Relaxed structures from a DFT study of an N vacancy near the interface of SiO2 on Si3N4

They can include metastable forms and reference structures, such as a clean host or a free molecule. Learned potentials proposed many of the starting structures, and made any amorphous part.

A periodic cell (H22N161O150Si194, net moment 1 μB), relaxed in HSE06:
527
Lattice="11.3 11.3 0 -11.3 11.3 0 0.0291 0.0511 25.4063" pbc="T T T"
O -5.003 10.146 0.136
O 6.266 10.128 0.145
Si 1.081 7.886 0.233
Si 6.848 8.616 0.247
Si -4.435 8.627 0.25
Si -8.091 9.734 0.303
O -0.807 10.586 0.326
O 10.478 10.589 0.326
O -2.311 5.905 0.356
Si 3.196 9.738 0.356
O -2.288 17.196 0.353
N 1.785 17.782 0.353
N -0.593 19.176 0.439
N -0.596 7.871 0.472
Si -1.668 2.261 0.679
Si -1.671 13.572 0.697
O 4.992 5.898 0.81
N -7.113 8.374 0.81
O 4.993 17.225 0.793
O -0.212 2.958 0.89
N 4.126 8.333 0.866
N 1.67 20.576 0.876
Si 1.157 2.041 1.048
N 1.655 9.346 0.954
O -0.221 14.266 0.951
N -7.528 11.152 1.08
N 3.783 11.157 1.109
Si 1.151 13.343 1.076
Si -5.161 16.09 1.094
Si 6.124 16.101 1.082
N -2.996 3.109 1.283
Si 3.49 3.884 1.261
Si -5.795 10.92 1.275
Si 5.509 10.918 1.298
N -3.006 14.413 1.297
Si 3.478 15.145 1.339
Si -1.321 6.628 1.413
Si -1.297 17.919 1.41
N 6.277 12.341 1.63
N -5.039 12.352 1.608
O 2.544 2.617 1.654
O 2.554 13.859 1.697
N -6.222 14.833 1.737
N 5.089 14.819 1.729
N -4.685 7.968 1.834
N 6.605 7.963 1.832
N -2.041 12.191 1.821
N 9.275 12.193 1.832
N -0.072 5.566 1.949
Si 1.508 6.325 1.862
Si -0.687 11.147 1.881
Si 10.628 11.146 1.878
N -0.098 16.822 2.011
Si 1.522 17.448 1.976
Si -3.533 12.91 2.071
Si 7.784 12.914 2.075
N 0.68 0.912 2.21
N 2.688 5.083 2.193
N 0.67 12.202 2.226
N 2.716 16.282 2.345
N -4.193 5.29 2.425
Si -6.275 8.428 2.374
Si 5.02 8.424 2.4
N -4.184 16.589 2.436
Si 1.292 9.267 2.648
Si 1.302 20.508 2.574
Si -5.792 13.467 2.715
Si 5.529 13.47 2.73
Si -3.253 3.912 2.792
N -6.1 10.068 2.793
N 5.207 10.065 2.813
Si -3.265 15.2 2.813
N -2.166 7.105 2.904
N -0.34 9.825 2.891
Si -7.548 11.03 2.874
Si 3.766 11.044 2.907
N -2.158 18.419 2.893
H -1.03 20.378 2.935
N -0.316 21.093 2.853
Si -3.917 6.927 2.957
H -1.038 9.098 2.994
Si -3.913 18.229 2.956
N 1.455 7.626 3.142
N 1.47 18.86 3.081
Si -0.297 4.661 3.405
N -4.232 13.852 3.41
N 7.09 13.864 3.408
H 3.581 6.947 3.51
N -8.923 10.204 3.504
Si -0.322 15.931 3.464
H 3.618 18.202 3.476
N 2.395 10.237 3.555
N -7.001 12.571 3.614
N 4.319 12.585 3.647
N 0.899 3.467 3.672
N -1.788 3.884 3.71
Si 2.397 4.31 3.731
N -6.903 7.504 3.692
N 4.396 7.504 3.71
N 0.875 14.74 3.747
N -1.81 15.156 3.744
Si 0.711 1.738 3.813
Si 0.707 13.009 3.841
Si 2.379 15.553 3.854
H -1.579 1.872 4.069
H -1.571 13.191 4.114
N -0.826 1.327 4.453
Si -1.648 6.715 4.533
N -0.834 12.601 4.464
Si -1.651 18.029 4.528
N -0.136 6.005 4.622
N -4.481 7.379 4.582
N 6.817 7.387 4.578
N -0.144 17.311 4.645
N 2.431 5.7 4.673
Si 1.339 6.939 4.728
N 2.408 16.98 4.736
Si 1.339 18.233 4.727
N 3.438 3.557 4.889
N -9.348 12.471 4.888
N 1.959 12.472 4.927
N 3.435 14.842 4.997
N -2.864 5.554 5.116
Si -9.415 10.744 5.087
Si 1.9 10.75 5.136
Si -7.785 13.195 5.067
Si 3.529 13.18 5.115
N -2.866 16.866 5.109
Si -6.063 7.219 5.16
Si 5.239 7.211 5.168
H -3.88 13.767 5.2
H 7.422 13.777 5.196
Si -2.249 4.025 5.438
Si -2.272 15.333 5.46
N 0.331 10.428 5.687
N 0.321 21.734 5.663
N -2.038 7.779 5.844
Si -1.016 11.617 5.787
Si 10.282 11.633 5.772
N -2.043 19.092 5.836
Si 3.302 4.99 5.904
Si -3.518 6.849 5.92
Si -3.519 18.158 5.917
N 4.861 5.666 6.013
N -3.236 14.02 5.958
N 8.073 14.021 5.951
Si 3.306 16.303 5.962
N 4.864 16.98 6.021
N 1.863 7.691 6.224
N -8.238 10.16 6.225
N 1.855 19.01 6.213
H -0.409 4.97 6.345
N 3.07 10.148 6.266
N -2.376 10.684 6.271
N 8.919 10.698 6.263
H -5.76 10.703 6.391
H 5.554 10.672 6.429
H -0.466 16.326 6.376
N -6.241 8.293 6.549
N -1.103 4.293 6.636
N 5.061 8.279 6.559
N 4.183 12.84 6.688
N -7.136 12.868 6.654
N -1.134 15.62 6.66
Si -7.95 8.542 6.793
Si 3.353 8.523 6.808
Si -2.01 9.085 6.89
Si -7.031 11.16 6.944
Si -2.01 20.398 6.881
Si 4.285 11.137 6.98
N -0.573 0.86 7.316
N 2.283 5.156 7.333
N -0.578 12.155 7.331
N -4.303 6.564 7.394
Si 0.344 10.644 7.394
N 2.282 16.477 7.373
Si -5.514 16.575 7.424
Si 5.791 16.58 7.429
N -4.304 17.86 7.389
Si 0.348 21.947 7.369
Si -3.831 13.795 7.547
Si 7.474 13.8 7.541
N -5.234 14.85 7.642
N 6.066 14.852 7.644
Si 1.844 6.779 7.737
N -3.611 9.168 7.73
N 7.69 9.172 7.724
Si -3.321 10.9 7.74
Si 7.977 10.906 7.738
Si 1.833 18.101 7.739
Si -4.979 8.145 7.843
Si 6.326 8.142 7.847
N -4.506 12.175 7.903
N 6.796 12.181 7.914
N -0.544 20.591 7.938
N -0.547 9.283 7.952
N -9.672 11.512 8.13
N 1.626 11.514 8.147
Si -6.622 13.856 8.072
Si 4.682 13.855 8.088
Si -1.039 3.798 8.232
Si -1.048 15.101 8.247
N 0.593 3.16 8.269
N 3.174 7.679 8.332
N 0.586 14.464 8.271
N 3.168 19.001 8.32
Si 0.534 1.498 8.407
Si 0.531 12.801 8.416
N -2.369 2.723 8.498
N -2.373 14.021 8.506
Si 1.967 4.066 8.61
Si 1.959 15.37 8.628
N -7.089 10.86 8.672
N 4.216 10.853 8.706
N 4.91 5.541 8.849
N 4.903 16.848 8.846
N 0.593 6.946 8.93
N -8.029 14.39 8.872
N 3.266 14.391 8.879
N 0.585 18.258 8.934
N -2.43 11.168 9.182
N 8.877 11.167 9.176
Si -5.64 11.675 9.218
Si 5.666 11.681 9.237
Si 0.246 8.597 9.291
Si 0.238 19.912 9.288
Si 4.31 7.013 9.442
Si -8.708 10.976 9.417
Si 2.593 10.973 9.433
Si 4.299 18.322 9.434
N 5.626 8.148 9.461
N -5.684 8.154 9.456
N -1.071 4.862 9.578
Si -1.891 12.761 9.577
Si 9.411 12.762 9.57
N -1.077 16.167 9.589
H -6.011 16.281 9.602
H 5.277 16.293 9.606
N -6.203 13.164 9.693
N 5.096 13.168 9.709
N 1.695 9.547 9.858
N 1.691 20.855 9.852
N -0.21 1.268 9.963
N -0.212 12.57 9.974
H -1.914 4.825 10.13
N 1.725 4.84 10.143
H -1.923 16.14 10.138
Si 0.257 5.74 10.193
N 1.711 16.139 10.159
Si 0.25 17.049 10.197
N -4.84 10.656 10.287
N 6.47 10.653 10.292
Si -7.733 13.598 10.403
Si 3.561 13.599 10.412
Si -3.255 11.187 10.67
Si 8.056 11.182 10.667
N -8.89 12.296 10.654
N 2.408 12.295 10.668
Si -5.429 9.144 10.834
Si 5.877 9.14 10.838
N -0.386 8.673 10.884
N -0.393 19.987 10.882
N 3.878 6.489 11.034
H -2.493 7.031 11.032
N -2.859 12.881 10.974
N 8.444 12.878 10.967
N 3.866 17.796 11.026
H -2.496 18.344 11.027
Si 2.937 5.021 11.339
Si 2.929 16.326 11.344
Si 0.654 0.859 11.361
Si 0.652 12.155 11.372
Si 1.18 9.205 11.456
Si 1.178 20.514 11.451
N -7.629 14.772 11.702
N 3.663 14.777 11.707
N -0.12 6.247 11.833
Si -1.318 7.53 11.76
N -0.127 17.559 11.833
Si -1.324 18.843 11.758
O -4.243 8.747 11.906
O 7.061 8.744 11.912
N -6.82 9.17 11.908
N 4.483 9.164 11.909
N -2.591 10.759 12.22
N 8.711 10.761 12.222
Si -7.532 7.638 12.309
Si 3.775 7.632 12.315
N -10.343 10.677 12.263
N 0.953 10.668 12.27
N 2.048 8.013 12.396
N 2.042 19.319 12.389
Si -2.215 12.47 12.483
Si 9.085 12.473 12.478
N -0.51 1.59 12.585
N -0.511 12.885 12.596
O 2.24 5.413 12.767
O 2.237 16.722 12.773
Si 1.163 6.613 12.929
O -5.698 16.03 12.941
O 5.595 16.036 12.93
Si 1.158 17.921 12.925
Si -3.853 9.936 12.989
Si 7.45 9.935 12.992
N -5.203 11.059 13.026
N 6.097 11.054 13.026
Si 4.522 14.828 13.249
N -1.683 8.155 13.311
Si -6.676 10.237 13.309
Si 4.623 10.232 13.309
Si -6.778 14.826 13.251
N -1.691 19.465 13.31
H -1.114 8.969 13.515
O -8.025 11.115 13.51
O 3.271 11.104 13.514
H -1.121 20.278 13.515
O -5.894 13.534 13.591
O 5.408 13.534 13.575
N -6.643 7.054 13.746
O -3.258 12.941 13.661
O 8.039 12.944 13.652
N 4.664 7.048 13.752
Si -9.586 10.742 13.783
Si 1.709 10.731 13.792
Si -5.293 5.96 13.904
O -3.846 6.749 13.879
Si -4.786 12.442 13.948
Si 6.512 12.443 13.94
Si -5.29 17.253 13.919
O -3.842 18.043 13.9
Si 0.11 1.871 14.129
Si 0.116 13.168 14.138
O 1.154 3.091 14.216
O 1.174 14.375 14.215
O 0.854 6.879 14.511
Si -2.885 7.934 14.507
O 0.843 18.188 14.504
Si -2.883 19.236 14.516
O 3.583 3.72 14.604
N -3.719 9.437 14.635
N 7.581 9.44 14.642
O -10.357 11.868 14.608
O 0.938 11.858 14.615
O 3.595 15.012 14.612
O 1.515 9.419 14.685
O 1.519 20.728 14.67
N -6.437 9.544 14.893
N 4.863 9.54 14.891
O -1.068 2.1 15.187
Si -6.776 7.918 15.238
Si 4.533 7.914 15.243
O -1.052 13.423 15.203
O -5.103 5.158 15.31
O -5.112 16.453 15.329
Si 2.234 3.283 15.422
Si 2.246 14.572 15.428
Si 1.545 8.014 15.464
O -4.893 11.826 15.46
O 6.402 11.832 15.455
Si 1.536 19.325 15.45
Si -4.997 10.188 15.62
Si 6.297 10.193 15.618
O 3.066 7.627 15.829
O 3.055 18.936 15.824
O -2.189 7.749 15.95
O -2.17 19.055 15.952
O -8.882 13.167 16.242
O -5.665 7.392 16.323
O 5.644 7.39 16.332
O 2.418 13.157 16.259
O 1.531 4.355 16.469
O 1.55 15.658 16.463
Si -4.969 5.96 16.701
Si -4.956 17.261 16.716
Si -1.07 1.962 16.788
O -0.788 5.796 16.826
Si -1.051 13.268 16.803
O -0.78 17.082 16.824
O 0.853 8.219 16.902
O 0.822 19.539 16.874
Si -2.003 6.778 17.225
O -5.106 9.957 17.232
O 6.161 9.967 17.228
O -2.541 12.848 17.187
O 8.749 12.814 17.177
Si -1.983 18.079 17.224
O 0.091 0.966 17.28
O -3.476 6.083 17.32
O 0.089 12.237 17.277
O -3.456 17.387 17.314
Si 0.198 4.648 17.391
Si -9.604 12.189 17.371
Si 1.694 12.175 17.389
Si 0.226 15.954 17.396
O -0.752 3.362 17.481
O -9.341 10.567 17.489
O 1.972 10.553 17.524
O -0.696 14.649 17.519
O 5.473 16.414 17.733
O -5.785 16.425 17.779
Si 1.229 9.224 18.132
Si 1.208 20.544 18.099
O -6.582 14.077 18.355
O 4.681 14.089 18.39
O -1.651 7.491 18.649
Si -5.438 10.755 18.61
Si 5.83 10.759 18.608
Si -3.3 13.071 18.583
Si 7.968 13.072 18.556
O 7.275 14.536 18.588
O -1.631 18.791 18.65
O -6.895 11.445 18.723
O -4.441 11.986 18.731
O 6.831 11.987 18.722
O -9.009 12.858 18.722
O 2.264 12.861 18.744
O -3.996 14.535 18.654
Si 5.804 15.204 18.735
O -0.219 20.983 18.735
O -0.203 9.665 18.752
O 4.38 11.457 18.753
Si -5.477 15.192 18.759
O 0.552 5.034 18.904
O 0.595 16.377 18.896
Si -7.44 12.924 19.104
Si 3.829 12.934 19.14
O 2.083 19.69 19.192
O 2.081 8.372 19.253
Si -1.328 8.813 19.547
Si -1.329 20.121 19.547
O -2.213 12.752 19.727
O 9.032 12.783 19.727
O 8.542 9.526 19.787
O -2.737 9.556 19.774
O -5.256 9.826 19.931
O 6.017 9.808 19.912
O 3.796 6.499 20.245
O -5.59 15.88 20.21
O 5.745 15.931 20.168
O 3.83 17.863 20.214
Si 0.713 4.895 20.501
Si 2.466 7.405 20.522
Si 0.739 16.254 20.496
Si 2.494 18.763 20.477
O -7.34 13.385 20.646
O 1.832 3.746 20.702
O 3.923 13.392 20.684
O 1.843 15.096 20.727
O 1.269 6.368 20.933
Si -3.924 9.82 20.859
Si 7.339 9.799 20.852
O 1.309 17.725 20.919
Si 4.796 5.55 21.119
O -0.716 8.688 21.057
Si 4.836 16.909 21.078
O -0.702 20.025 21.053
O -0.659 4.455 21.299
Si -2.295 12.244 21.261
Si 8.931 12.254 21.252
O -0.646 15.823 21.279
Si 3.113 3.163 21.495
O -3.608 11.292 21.509
O 7.636 11.278 21.493
Si 3.136 14.532 21.514
O -1.032 11.303 21.64
O 10.206 11.333 21.609
O 2.855 19.751 21.719
O 2.825 8.317 21.822
O 3.949 4.468 21.996
O -5.519 6.528 21.984
O 5.727 6.475 22.038
O -4.03 8.686 22.008
O 7.198 8.667 22.003
O -2.31 13.664 22.044
O 3.997 15.832 21.955
O 8.9 13.663 22.057
Si -0.481 21.238 22.138
Si -0.481 9.875 22.165
O 1.094 21.555 22.37
Si -1.291 3.481 22.474
O 1.088 10.09 22.484
Si -1.256 14.836 22.456
O -8.693 13.594 22.737
O 2.663 13.763 22.827
Si -4.492 7.385 22.879
Si 6.754 7.373 22.893
O -0.077 2.558 22.999
Si -9.131 9.203 22.964
O -0.009 13.989 23.012
Si 2.167 9.054 23.093
O -3.22 6.454 23.27
O -3.248 17.783 23.288
O -1.206 9.381 23.512
O -1.19 20.748 23.501
Si 1.373 2.78 23.629
O -1.977 4.295 23.701
O 1.455 4.452 23.654
Si 1.412 14.25 23.693
O -1.992 15.627 23.667
O 1.453 15.928 23.752
O 1.259 19.446 23.797
O 1.371 7.976 24.033
O 3.67 17.85 24.016
O 3.584 6.526 24.126
O -8.097 9.826 24.058
O 3.209 9.779 24.113
Si -2.976 5.341 24.435
N -5.183 7.78 24.398
N 6.063 7.773 24.413
Si -2.977 16.656 24.434
Si 2.502 5.343 24.53
Si 2.533 16.813 24.592
H -1.762 13.147 24.729
H 9.51 13.103 24.727
O 1.503 1.802 24.908
O 1.505 13.203 24.925
O -4.39 4.753 25.018
O -4.382 16.06 25.026
O 3.444 4.127 25.076
Si -6.596 7.169 25.139
Si -1.338 9.253 25.109
Si -1.361 20.567 25.092
Si 4.672 7.149 25.185
O 3.342 15.545 25.198
O -2.859 8.888 25.396
O 8.418 8.88 25.35
Si 1.063 19.299 25.389
